Relaxed structures from a DFT study of the reaction P (adatom) + Ge (top layer) → P (top layer) + Ge (adatom) (an adatom's exchange into the top layer) on clean Ge(001)-2×1

They can include metastable forms and reference structures, such as a clean host or a free molecule. Learned potentials proposed many of the starting structures, and made any amorphous part.

A slab (Ge112H32P, net moment 1 μB), relaxed in r2SCAN+rVV10 with the first 64 atoms held:
145
Lattice="16.001 0 0 0 16.001 0 0 0 22.5" pbc="T T F"
H 2 0.829 6
H 6 0.829 6
H 10.001 0.829 6
H 14.001 0.829 6
H 2 3.171 6
H 6 3.171 6
H 10.001 3.171 6
H 14.001 3.171 6
H 2 4.829 6
H 6 4.829 6
H 10.001 4.829 6
H 14.001 4.829 6
H 2 7.171 6
H 6 7.171 6
H 10.001 7.171 6
H 14.001 7.171 6
H 2 8.83 6
H 6 8.83 6
H 10.001 8.83 6
H 14.001 8.83 6
H 2 11.172 6
H 6 11.172 6
H 10.001 11.172 6
H 14.001 11.172 6
H 2 12.83 6
H 6 12.83 6
H 10.001 12.83 6
H 14.001 12.83 6
H 2 15.172 6
H 6 15.172 6
H 10.001 15.172 6
H 14.001 15.172 6
Ge 2 2 7
Ge 6 2 7
Ge 10.001 2 7
Ge 14.001 2 7
Ge 2 6 7
Ge 6 6 7
Ge 10.001 6 7
Ge 14.001 6 7
Ge 2 10.001 7
Ge 6 10.001 7
Ge 10.001 10.001 7
Ge 14.001 10.001 7
Ge 2 14.001 7
Ge 6 14.001 7
Ge 10.001 14.001 7
Ge 14.001 14.001 7
Ge 0 2 8.414
Ge 4 2 8.414
Ge 8.001 2 8.414
Ge 12.001 2 8.414
Ge 0 6 8.414
Ge 4 6 8.414
Ge 8.001 6 8.414
Ge 12.001 6 8.414
Ge 0 10.001 8.414
Ge 4 10.001 8.414
Ge 8.001 10.001 8.414
Ge 12.001 10.001 8.414
Ge 0 14.001 8.414
Ge 4 14.001 8.414
Ge 8.001 14.001 8.414
Ge 12.001 14.001 8.414
Ge 4.067 0.002 9.829
Ge 7.989 0.002 9.827
Ge 12.046 0.006 9.84
Ge 15.983 -0.001 9.824
Ge 3.994 3.989 9.806
Ge 7.964 4.003 9.824
Ge 12.026 3.993 9.822
Ge 15.939 3.999 9.82
Ge 4.037 8.013 9.8
Ge 7.992 8.001 9.819
Ge 12.062 8.003 9.823
Ge 15.986 8.003 9.819
Ge 4.026 11.996 9.838
Ge 7.948 11.998 9.835
Ge 12.003 11.996 9.837
Ge 15.938 12.002 9.822
Ge 1.966 3.998 11.146
Ge 2.026 8.003 11.141
Ge 1.969 11.999 11.143
Ge 2.031 15.998 11.141
Ge 10.011 0.009 11.182
Ge 9.996 3.983 11.164
Ge 10.031 8.013 11.151
Ge 9.964 11.97 11.187
Ge 14.027 -0.001 11.331
Ge 5.96 3.971 11.271
Ge 13.982 3.996 11.33
Ge 5.999 8.046 11.27
Ge 14.036 8.012 11.32
Ge 13.973 12.003 11.325
Ge 6.041 15.996 11.341
Ge 5.991 11.985 11.356
Ge 1.999 1.995 12.532
Ge 2.022 6.002 12.529
Ge 10.184 5.998 12.506
Ge 1.999 9.999 12.536
Ge 2.003 14 12.532
Ge 10.002 13.993 12.546
Ge 9.996 2.015 12.597
Ge 5.881 6.01 12.622
Ge 9.966 9.969 12.596
Ge 5.989 2.017 12.794
Ge 14 1.993 12.794
Ge 14.042 6.009 12.769
Ge 6.029 9.976 12.834
Ge 13.995 10.009 12.785
Ge 6.01 13.996 12.809
Ge 13.998 14 12.792
Ge 8.038 6.05 13.737
Ge 3.907 1.87 14.128
Ge 11.914 1.898 14.132
Ge 0.088 2.134 14.128
Ge 0.112 5.882 14.114
Ge 3.928 6.137 14.137
Ge 12.003 6.143 14.145
Ge 3.915 9.867 14.126
Ge 11.923 9.856 14.131
Ge 0.08 10.136 14.125
Ge 8.1 13.844 14.148
Ge 0.088 13.875 14.125
Ge 3.913 14.128 14.13
Ge 11.913 14.118 14.136
Ge 8.049 2.096 14.211
Ge 8.109 10 14.236
Ge 0.988 0.004 14.913
Ge 3.025 4.004 14.91
Ge 0.995 8.013 14.914
Ge 3.014 11.997 14.913
Ge 11.016 11.98 14.915
Ge 9.041 15.968 14.967
Ge 8.998 4.192 15.239
Ge 9.051 7.857 15.242
Ge 11.477 4.029 15.29
Ge 3.38 -0.001 15.745
Ge 11.429 0.007 15.734
Ge 0.632 4.013 15.735
Ge 0.624 12.004 15.738
Ge 3.392 8.008 15.751
Ge 11.532 7.984 15.778
Ge 8.646 11.965 15.766
P 7.806 6.014 16.097

A slab (Ge112H32P, net moment 1 μB), relaxed in r2SCAN+rVV10 with the first 64 atoms held:
145
Lattice="16.001 0 0 0 16.001 0 0 0 22.5" pbc="T T F"
H 2 0.829 6
H 6 0.829 6
H 10.001 0.829 6
H 14.001 0.829 6
H 2 3.171 6
H 6 3.171 6
H 10.001 3.171 6
H 14.001 3.171 6
H 2 4.829 6
H 6 4.829 6
H 10.001 4.829 6
H 14.001 4.829 6
H 2 7.171 6
H 6 7.171 6
H 10.001 7.171 6
H 14.001 7.171 6
H 2 8.83 6
H 6 8.83 6
H 10.001 8.83 6
H 14.001 8.83 6
H 2 11.172 6
H 6 11.172 6
H 10.001 11.172 6
H 14.001 11.172 6
H 2 12.83 6
H 6 12.83 6
H 10.001 12.83 6
H 14.001 12.83 6
H 2 15.172 6
H 6 15.172 6
H 10.001 15.172 6
H 14.001 15.172 6
Ge 2 2 7
Ge 6 2 7
Ge 10.001 2 7
Ge 14.001 2 7
Ge 2 6 7
Ge 6 6 7
Ge 10.001 6 7
Ge 14.001 6 7
Ge 2 10.001 7
Ge 6 10.001 7
Ge 10.001 10.001 7
Ge 14.001 10.001 7
Ge 2 14.001 7
Ge 6 14.001 7
Ge 10.001 14.001 7
Ge 14.001 14.001 7
Ge 0 2 8.414
Ge 4 2 8.414
Ge 8.001 2 8.414
Ge 12.001 2 8.414
Ge 0 6 8.414
Ge 4 6 8.414
Ge 8.001 6 8.414
Ge 12.001 6 8.414
Ge 0 10.001 8.414
Ge 4 10.001 8.414
Ge 8.001 10.001 8.414
Ge 12.001 10.001 8.414
Ge 0 14.001 8.414
Ge 4 14.001 8.414
Ge 8.001 14.001 8.414
Ge 12.001 14.001 8.414
Ge 4.018 0.001 9.823
Ge 4.062 4 9.822
Ge 7.999 4.005 9.837
Ge 12.054 4.003 9.835
Ge 15.975 4.005 9.838
Ge 4.015 7.998 9.819
Ge 7.938 7.997 9.822
Ge 12.009 8 9.819
Ge 15.963 7.988 9.8
Ge 0.007 12.012 9.806
Ge 4.062 12.003 9.82
Ge 7.975 12.007 9.822
Ge 12.038 11.998 9.825
Ge 7.956 15.995 9.84
Ge 12.014 15.999 9.828
Ge 15.934 15.999 9.829
Ge 1.97 0.004 11.142
Ge 2.03 4.002 11.144
Ge 1.973 7.998 11.142
Ge 9.969 7.982 11.149
Ge 2.034 12.004 11.147
Ge 10.038 4.028 11.187
Ge 10.006 12.013 11.164
Ge 9.992 15.988 11.183
Ge 5.975 0.001 11.33
Ge 13.961 0.005 11.342
Ge 6.029 3.999 11.325
Ge 5.964 7.99 11.32
Ge 14.001 7.955 11.27
Ge 6.02 12.005 11.33
Ge 14.042 12.031 11.271
Ge 14.01 4.016 11.356
Ge 1.999 2.002 12.533
Ge 10 2.004 12.546
Ge 2.001 6.002 12.536
Ge 1.979 9.999 12.529
Ge 9.815 9.996 12.504
Ge 2.003 14.007 12.533
Ge 10.035 6.028 12.596
Ge 14.12 9.992 12.622
Ge 10.006 13.982 12.596
Ge 6.003 2.002 12.791
Ge 13.992 2.006 12.811
Ge 6.006 5.993 12.784
Ge 13.973 6.025 12.834
Ge 5.959 9.992 12.769
Ge 6.002 14.008 12.794
Ge 14.014 13.986 12.796
Ge 11.962 9.968 13.735
Ge 0.089 1.873 14.131
Ge 8.088 1.885 14.135
Ge 3.914 2.127 14.125
Ge 3.92 5.866 14.125
Ge 0.085 6.134 14.126
Ge 8.077 6.147 14.131
Ge 0.072 9.865 14.136
Ge 7.998 9.861 14.146
Ge 3.888 10.12 14.114
Ge 3.914 13.867 14.128
Ge 0.095 14.133 14.128
Ge 8.088 14.102 14.133
Ge 11.902 2.16 14.15
Ge 11.892 6.004 14.235
Ge 11.951 13.91 14.21
Ge 0.988 4.005 14.914
Ge 8.985 4.023 14.915
Ge 3.005 7.989 14.914
Ge 0.977 11.998 14.909
Ge 3.017 15.998 14.915
Ge 10.958 0.038 14.969
Ge 10.949 8.149 15.237
Ge 11.006 11.813 15.242
Ge 8.525 11.973 15.296
Ge 0.625 0.002 15.745
Ge 3.377 3.998 15.738
Ge 3.369 11.988 15.736
Ge 8.568 15.996 15.734
Ge 11.355 4.04 15.766
Ge 0.609 7.994 15.751
Ge 8.469 8.019 15.777
P 12.197 9.985 16.094

A slab (Ge112H32P, net moment 1 μB), relaxed in r2SCAN+rVV10 with the first 64 atoms held:
145
Lattice="16.001 0 0 0 16.001 0 0 0 25" pbc="T T F"
H 2 0.829 6
H 6 0.829 6
H 10.001 0.829 6
H 14.001 0.829 6
H 2 3.171 6
H 6 3.171 6
H 10.001 3.171 6
H 14.001 3.171 6
H 2 4.829 6
H 6 4.829 6
H 10.001 4.829 6
H 14.001 4.829 6
H 2 7.171 6
H 6 7.171 6
H 10.001 7.171 6
H 14.001 7.171 6
H 2 8.83 6
H 6 8.83 6
H 10.001 8.83 6
H 14.001 8.83 6
H 2 11.172 6
H 6 11.172 6
H 10.001 11.172 6
H 14.001 11.172 6
H 2 12.83 6
H 6 12.83 6
H 10.001 12.83 6
H 14.001 12.83 6
H 2 15.172 6
H 6 15.172 6
H 10.001 15.172 6
H 14.001 15.172 6
Ge 2 2 7
Ge 6 2 7
Ge 10.001 2 7
Ge 14.001 2 7
Ge 2 6 7
Ge 6 6 7
Ge 10.001 6 7
Ge 14.001 6 7
Ge 2 10.001 7
Ge 6 10.001 7
Ge 10.001 10.001 7
Ge 14.001 10.001 7
Ge 2 14.001 7
Ge 6 14.001 7
Ge 10.001 14.001 7
Ge 14.001 14.001 7
Ge 0 2 8.414
Ge 4 2 8.414
Ge 8.001 2 8.414
Ge 12.001 2 8.414
Ge 0 6 8.414
Ge 4 6 8.414
Ge 8.001 6 8.414
Ge 12.001 6 8.414
Ge 0 10.001 8.414
Ge 4 10.001 8.414
Ge 8.001 10.001 8.414
Ge 12.001 10.001 8.414
Ge 0 14.001 8.414
Ge 4 14.001 8.414
Ge 8.001 14.001 8.414
Ge 12.001 14.001 8.414
Ge 4.068 0.005 9.831
Ge 7.982 0.003 9.823
Ge 12.053 0.002 9.831
Ge 15.985 -0.001 9.828
Ge 4.017 3.999 9.827
Ge 7.939 3.995 9.819
Ge 12.021 3.997 9.819
Ge 15.946 3.996 9.818
Ge 4.045 8.005 9.807
Ge 7.98 8.005 9.821
Ge 12.06 8 9.813
Ge 15.995 8.007 9.816
Ge 4.02 12.001 9.83
Ge 7.954 11.998 9.837
Ge 12.016 12.001 9.829
Ge 15.931 11.995 9.834
Ge 2.033 -0.001 11.147
Ge 1.971 4 11.147
Ge 9.975 3.974 11.129
Ge 2.028 8.005 11.147
Ge 10.033 8.016 11.131
Ge 1.968 12.001 11.147
Ge 10.014 0.005 11.154
Ge 9.989 11.994 11.171
Ge 6.042 0.018 11.348
Ge 5.979 4.01 11.332
Ge 13.98 3.989 11.319
Ge 6.001 8.029 11.295
Ge 14.033 8.021 11.299
Ge 5.982 12.006 11.341
Ge 14.023 15.988 11.335
Ge 13.956 11.984 11.354
Ge 2.009 1.999 12.537
Ge 1.99 6.002 12.533
Ge 9.951 5.987 12.452
Ge 1.992 10.003 12.54
Ge 2 14.001 12.538
Ge 10.003 14.009 12.541
Ge 10.03 2.008 12.552
Ge 10 9.983 12.555
Ge 5.953 6.04 12.743
Ge 14.031 6.024 12.724
Ge 6.021 2.029 12.822
Ge 14.008 1.99 12.793
Ge 6.003 9.998 12.794
Ge 13.968 9.969 12.829
Ge 6.006 14.013 12.801
Ge 13.992 13.987 12.807
Ge 11.887 5.999 13.933
Ge 8.064 6.143 13.992
Ge 11.907 1.825 14.126
Ge 3.918 1.879 14.14
Ge 0.092 2.125 14.127
Ge 0.074 5.876 14.122
Ge 3.902 6.144 14.129
Ge 3.913 9.869 14.127
Ge 8.12 9.997 14.091
Ge 0.076 10.126 14.136
Ge 0.087 13.864 14.135
Ge 8.095 13.868 14.138
Ge 3.915 14.134 14.132
Ge 11.899 14.094 14.144
Ge 8.14 2.136 14.173
Ge 11.866 9.835 14.229
Ge 3.011 4.011 14.914
Ge 0.983 8 14.918
Ge 3.022 12 14.917
Ge 10.937 11.975 14.939
Ge 0.983 15.996 14.92
Ge 9.049 15.989 14.977
Ge 11.458 3.986 15.212
P 8.487 8.015 15.342
Ge 8.612 4.246 15.502
Ge 10.899 7.771 15.463
Ge 3.376 0.002 15.747
Ge 0.613 4.004 15.736
Ge 3.373 8.007 15.75
Ge 8.557 11.923 15.704
Ge 0.63 11.996 15.748
Ge 11.439 15.975 15.769
Ge 10.388 5.354 16.877
